Relaxed structures: P63mc CdSe(0001)A on Fm-3m Mg2Ge(111)

4 cells of CdSe(0001)A on 4 of Mg2Ge(111), with [1-210] along [10-1]; the film is strained by +3.6% and +3.6% in the plane and −3.3% along its normal. The learned potential PET-MAD placed the film on the substrate, for up to three pairs of terminations. DFT then relaxed up to 6 Å on each side of the interface, with the rest of the substrate held and the rest of the film rigid, and the same atoms of each slab alone.

The interface (28 Cd, 28 Ge, 56 Mg and 28 Se atoms), relaxed in r2SCAN+rVV10:
140
Lattice="8.9696 0 0 -4.4848 7.7679 0 0 0 61.44" pbc="T T F"
Mg 0 2.59 6.939
Mg 4.484 2.59 6.939
Mg -2.243 6.474 6.939
Mg 2.242 6.474 6.939
Ge 4.483 0 7.642
Ge 8.968 0 7.642
Ge 2.241 3.884 7.642
Ge 6.726 3.884 7.642
Mg 2.243 1.295 8.64
Mg 6.728 1.295 8.64
Mg 0.001 5.179 8.64
Mg 4.486 5.179 8.64
Mg 0.001 0 10.438
Mg 4.486 0 10.438
Mg -2.241 3.884 10.438
Mg 2.244 3.884 10.438
Ge 2.243 1.295 11.38
Ge 6.727 1.295 11.38
Ge 0 5.179 11.38
Ge 4.485 5.179 11.38
Mg 0 2.589 12.279
Mg 4.485 2.589 12.279
Mg -2.242 6.473 12.279
Mg 2.242 6.473 12.279
Mg 2.242 1.295 14.11
Mg 6.727 1.295 14.11
Mg 0 5.179 14.11
Mg 4.485 5.179 14.11
Ge 0 2.589 15.026
Ge 4.485 2.589 15.026
Ge -2.242 6.473 15.026
Ge 2.242 6.473 15.026
Mg 0 0 15.941
Mg 4.485 0 15.941
Mg -2.242 3.884 15.941
Mg 2.242 3.884 15.941
Mg 0 2.589 17.772
Mg 4.485 2.589 17.772
Mg -2.242 6.473 17.772
Mg 2.242 6.473 17.772
Ge 0 0 18.687
Ge 4.485 0 18.687
Ge -2.242 3.884 18.687
Ge 2.242 3.884 18.687
Mg 2.242 1.295 19.603
Mg 6.727 1.295 19.603
Mg 0 5.179 19.603
Mg 4.485 5.179 19.603
Mg 0 0 21.434
Mg 4.485 0 21.434
Mg -2.242 3.884 21.434
Mg 2.242 3.884 21.434
Ge 2.242 1.295 22.349
Ge 6.727 1.295 22.349
Ge 0 5.179 22.349
Ge 4.485 5.179 22.349
Mg 0 2.589 23.265
Mg 4.485 2.589 23.265
Mg -2.242 6.473 23.265
Mg 2.242 6.473 23.265
Mg 2.242 1.295 25.096
Mg 6.727 1.295 25.096
Mg 0 5.179 25.096
Mg 4.485 5.179 25.096
Ge -0.014 2.582 26.006
Ge 4.499 2.581 26.004
Ge -2.243 6.474 26.041
Ge 2.242 6.489 26.006
Mg -2.242 3.89 26.947
Mg 2.244 3.883 26.905
Mg -4.479 7.765 26.948
Mg -0.005 7.765 26.947
Mg 0.006 2.6 28.763
Mg 4.469 2.598 28.761
Mg 2.237 6.462 28.763
Mg -2.247 6.475 28.861
Ge 2.239 3.885 29.571
Ge 4.475 -0.001 29.729
Ge 8.969 -0.001 29.733
Ge -2.248 3.892 29.729
Mg 6.724 1.296 30.567
Mg 2.239 1.45 30.625
Mg 0.137 5.099 30.63
Mg 4.347 5.102 30.627
Cd -2.252 4.019 32.519
Cd -4.386 7.716 32.522
Cd -0.121 7.715 32.519
Se 6.717 1.304 33.221
Se 2.232 1.391 33.221
Se 0.063 5.146 33.221
Se 4.404 5.148 33.222
Cd 2.245 1.297 35.879
Cd 6.729 1.289 35.925
Cd 0.014 5.166 35.88
Cd 4.478 5.167 35.881
Se -2.241 3.883 36.592
Se 2.244 3.877 36.611
Se -4.481 7.761 36.592
Se -0.002 7.76 36.592
Cd 4.478 0 39.259
Cd 8.962 0 39.259
Cd 2.235 3.884 39.259
Cd 6.72 3.884 39.259
Se 2.235 1.294 40
Se 6.72 1.294 40
Se -0.007 5.178 40
Se 4.478 5.178 40
Cd 2.235 1.295 42.668
Cd 6.72 1.295 42.668
Cd -0.007 5.179 42.668
Cd 4.477 5.179 42.668
Se 4.478 0.001 43.409
Se 8.962 0.001 43.409
Se 2.235 3.885 43.409
Se 6.72 3.885 43.409
Cd 4.478 0 46.077
Cd 8.962 0 46.077
Cd 2.235 3.884 46.077
Cd 6.72 3.884 46.077
Se 2.235 1.294 46.818
Se 6.72 1.294 46.818
Se -0.007 5.178 46.818
Se 4.478 5.178 46.818
Cd 2.235 1.295 49.486
Cd 6.72 1.295 49.486
Cd -0.007 5.179 49.486
Cd 4.477 5.179 49.486
Se -2.241 3.891 50.149
Se 2.226 3.89 50.149
Se -0.008 7.757 50.146
Se 4.477 7.767 50.381
Cd -2.059 4.015 52.776
Cd 2.041 4.001 52.779
Cd 0.003 7.535 52.776
Cd 8.964 0.003 53.081
Se 2.345 1.35 53.633
Se 6.619 1.356 53.634
Se 4.477 5.056 53.657
Se -0.007 5.176 53.883
Cd 4.48 2.582 54.533

The strained slab of P63mc CdSe(0001)A alone (28 Cd and 28 Se atoms), relaxed in r2SCAN+rVV10:
56
Lattice="8.9696 0 0 -4.4848 7.7679 0 0 0 34.56" pbc="T T F"
Se 6.719 1.295 6.632
Se 2.232 1.453 6.594
Se 0.117 5.102 6.585
Se 4.334 5.1 6.587
Cd -2.259 4.061 6.655
Cd -4.337 7.678 6.659
Cd -0.159 7.686 6.662
Cd 2.238 1.352 9.232
Cd 0.048 5.144 9.223
Cd 4.423 5.146 9.226
Cd 6.722 1.296 9.315
Se -2.25 3.899 10.024
Se -4.48 7.758 10.024
Se -0.017 7.757 10.024
Se 2.234 3.881 10.083
Cd 2.236 3.879 12.7
Cd 6.721 3.879 12.7
Cd -0.007 7.763 12.7
Cd 4.478 7.763 12.7
Se 2.236 1.289 13.442
Se 6.721 1.289 13.442
Se -0.007 5.173 13.442
Se 4.478 5.173 13.442
Cd 2.236 1.29 16.11
Cd 6.721 1.29 16.11
Cd -0.007 5.174 16.11
Cd 4.478 5.174 16.11
Se 2.236 3.88 16.851
Se 6.721 3.88 16.851
Se -0.007 7.764 16.851
Se 4.478 7.764 16.851
Cd 2.236 3.879 19.519
Cd 6.721 3.879 19.519
Cd -0.007 7.763 19.519
Cd 4.478 7.763 19.519
Se 2.236 1.289 20.26
Se 6.721 1.289 20.26
Se -0.007 5.173 20.26
Se 4.478 5.173 20.26
Cd 2.236 1.29 22.928
Cd 6.721 1.29 22.928
Cd -0.007 5.174 22.928
Cd 4.478 5.174 22.928
Se -2.24 3.886 23.591
Se 2.227 3.885 23.591
Se -0.007 7.752 23.588
Se 4.477 7.762 23.823
Cd -2.058 4.01 26.218
Cd 2.042 3.996 26.221
Cd 0.004 7.53 26.218
Cd 4.479 7.766 26.523
Se 2.345 1.345 27.075
Se 6.619 1.351 27.076
Se 4.478 5.051 27.099
Se -0.007 5.171 27.325
Cd 4.481 2.577 27.975

The interface (28 Cd, 28 Ge, 56 Mg and 28 Se atoms), relaxed in r2SCAN+rVV10:
140
Lattice="8.9696 0 0 -4.4848 7.7679 0 0 0 60.48" pbc="T T F"
Mg 0 2.59 6.681
Mg 4.484 2.59 6.681
Mg -2.243 6.474 6.681
Mg 2.242 6.474 6.681
Ge 4.483 0 7.383
Ge 8.968 0 7.383
Ge 2.241 3.884 7.383
Ge 6.726 3.884 7.383
Mg 2.243 1.295 8.382
Mg 6.728 1.295 8.382
Mg 0.001 5.179 8.382
Mg 4.486 5.179 8.382
Mg 0.001 0 10.18
Mg 4.486 0 10.18
Mg -2.241 3.884 10.18
Mg 2.244 3.884 10.18
Ge 2.243 1.295 11.121
Ge 6.727 1.295 11.121
Ge 0 5.179 11.121
Ge 4.485 5.179 11.121
Mg 0 2.589 12.021
Mg 4.485 2.589 12.021
Mg -2.242 6.473 12.021
Mg 2.242 6.473 12.021
Mg 2.242 1.295 13.852
Mg 6.727 1.295 13.852
Mg 0 5.179 13.852
Mg 4.485 5.179 13.852
Ge 0 2.589 14.767
Ge 4.485 2.589 14.767
Ge -2.242 6.473 14.767
Ge 2.242 6.473 14.767
Mg 0 0 15.683
Mg 4.485 0 15.683
Mg -2.242 3.884 15.683
Mg 2.242 3.884 15.683
Mg 0 2.589 17.514
Mg 4.485 2.589 17.514
Mg -2.242 6.473 17.514
Mg 2.242 6.473 17.514
Ge 0 0 18.429
Ge 4.485 0 18.429
Ge -2.242 3.884 18.429
Ge 2.242 3.884 18.429
Mg 2.242 1.295 19.345
Mg 6.727 1.295 19.345
Mg 0 5.179 19.345
Mg 4.485 5.179 19.345
Mg 0 0 21.175
Mg 4.485 0 21.175
Mg -2.242 3.884 21.175
Mg 2.242 3.884 21.175
Ge 2.242 1.295 22.091
Ge 6.727 1.295 22.091
Ge 0 5.179 22.091
Ge 4.485 5.179 22.091
Mg 0 2.589 23.006
Mg 4.485 2.589 23.006
Mg -2.242 6.473 23.006
Mg 2.242 6.473 23.006
Mg 2.242 1.295 24.837
Mg 6.727 1.295 24.837
Mg 0 5.179 24.837
Mg 4.485 5.179 24.837
Ge -0.029 2.577 25.766
Ge 4.496 2.585 25.773
Ge -2.238 6.476 25.802
Ge 2.25 6.485 25.777
Mg 2.198 3.859 26.529
Mg 0.003 0.021 26.681
Mg 4.49 0.001 26.657
Mg -2.236 3.884 26.672
Mg 4.595 2.541 28.514
Mg -2.233 6.478 28.53
Mg 2.274 6.541 28.522
Mg 0.082 2.655 28.551
Ge 2.482 3.978 29.133
Ge 0.05 0.025 29.491
Ge -2.219 3.911 29.485
Ge 4.564 0.022 29.558
Mg 2.332 1.187 30.437
Mg 6.84 1.344 30.408
Mg 4.489 5.183 30.376
Mg -0.172 5.347 30.552
Se 1.187 3.329 31.094
Cd 6.691 3.932 32.322
Cd -4.368 7.718 32.291
Cd 4.617 0.084 32.41
Se 4.377 5.127 33.122
Se 6.869 1.344 33.163
Se 2.316 1.073 33.381
Se -0.242 5.371 33.409
Cd 2.063 3.827 33.621
Cd 6.698 1.268 35.985
Cd 4.5 5.179 35.959
Cd 2.211 1.21 36.091
Cd -0.077 5.178 36.125
Se 2.209 3.856 36.678
Se 6.694 3.856 36.678
Se -0.033 7.74 36.678
Se 4.452 7.74 36.678
Cd 2.209 3.855 39.346
Cd 6.694 3.855 39.346
Cd -0.033 7.739 39.346
Cd 4.452 7.739 39.346
Se 2.209 1.266 40.087
Se 6.694 1.266 40.087
Se -0.033 5.15 40.087
Se 4.452 5.15 40.087
Cd 2.209 1.267 42.755
Cd 6.694 1.267 42.755
Cd -0.033 5.151 42.755
Cd 4.452 5.151 42.755
Se 2.209 3.856 43.496
Se 6.694 3.856 43.496
Se -0.033 7.74 43.496
Se 4.452 7.74 43.496
Cd 2.209 3.855 46.164
Cd 6.694 3.855 46.164
Cd -0.033 7.739 46.164
Cd 4.452 7.739 46.164
Se 2.209 1.266 46.905
Se 6.694 1.266 46.905
Se -0.033 5.15 46.905
Se 4.452 5.15 46.905
Cd 2.195 1.266 49.569
Cd 6.697 1.264 49.568
Cd -0.039 5.153 49.574
Cd 4.447 5.164 49.568
Se 2.203 3.86 50.333
Se 6.689 3.857 50.33
Se -0.039 7.741 50.331
Se 4.447 7.743 50.261
Cd 4.451 0.546 52.919
Cd 2.697 3.573 52.923
Cd 6.198 3.573 52.92
Cd 4.447 7.744 52.932
Se 2.162 1.241 53.902
Se 6.736 1.243 53.908
Se 4.448 5.207 53.902

The strained slab of P63mc CdSe(0001)A alone (28 Cd and 28 Se atoms), relaxed in r2SCAN+rVV10:
56
Lattice="8.9696 0 0 -4.4848 7.7679 0 0 0 38.4" pbc="T T F"
Se -0.042 2.558 7.621
Cd -2.01 3.696 9.149
Cd -0.041 0.284 9.152
Cd 1.926 3.695 9.152
Se 4.448 5.146 9.663
Se 2.234 1.245 10.243
Se 6.651 1.242 10.235
Se -0.041 5.191 10.236
Cd -0.044 7.74 10.249
Cd 4.447 5.145 12.394
Cd 2.164 1.284 12.875
Cd 6.726 1.284 12.868
Cd -0.04 5.101 12.869
Se 2.2 3.852 13.512
Se 6.685 3.852 13.512
Se -0.042 7.736 13.512
Se 4.443 7.736 13.512
Cd 2.2 3.851 16.18
Cd 6.685 3.851 16.18
Cd -0.042 7.735 16.18
Cd 4.443 7.735 16.18
Se 2.2 1.262 16.922
Se 6.685 1.262 16.922
Se -0.042 5.146 16.922
Se 4.443 5.146 16.922
Cd 2.2 1.262 19.59
Cd 6.685 1.262 19.59
Cd -0.042 5.146 19.59
Cd 4.443 5.146 19.59
Se 2.2 3.852 20.331
Se 6.685 3.852 20.331
Se -0.042 7.736 20.331
Se 4.443 7.736 20.331
Cd 2.2 3.851 22.999
Cd 6.685 3.851 22.999
Cd -0.042 7.735 22.999
Cd 4.443 7.735 22.999
Se 2.2 1.262 23.74
Se 6.685 1.262 23.74
Se -0.042 5.146 23.74
Se 4.443 5.146 23.74
Cd 2.186 1.262 26.403
Cd 6.688 1.26 26.402
Cd -0.048 5.149 26.409
Cd 4.438 5.16 26.403
Se 4.438 7.739 27.096
Se 2.194 3.855 27.168
Se 6.68 3.853 27.164
Se -0.048 7.737 27.166
Cd 4.442 0.542 29.754
Cd 2.688 3.569 29.757
Cd 6.189 3.569 29.755
Cd 4.438 7.74 29.766
Se 2.153 1.237 30.737
Se 6.727 1.239 30.743
Se 4.439 5.203 30.736
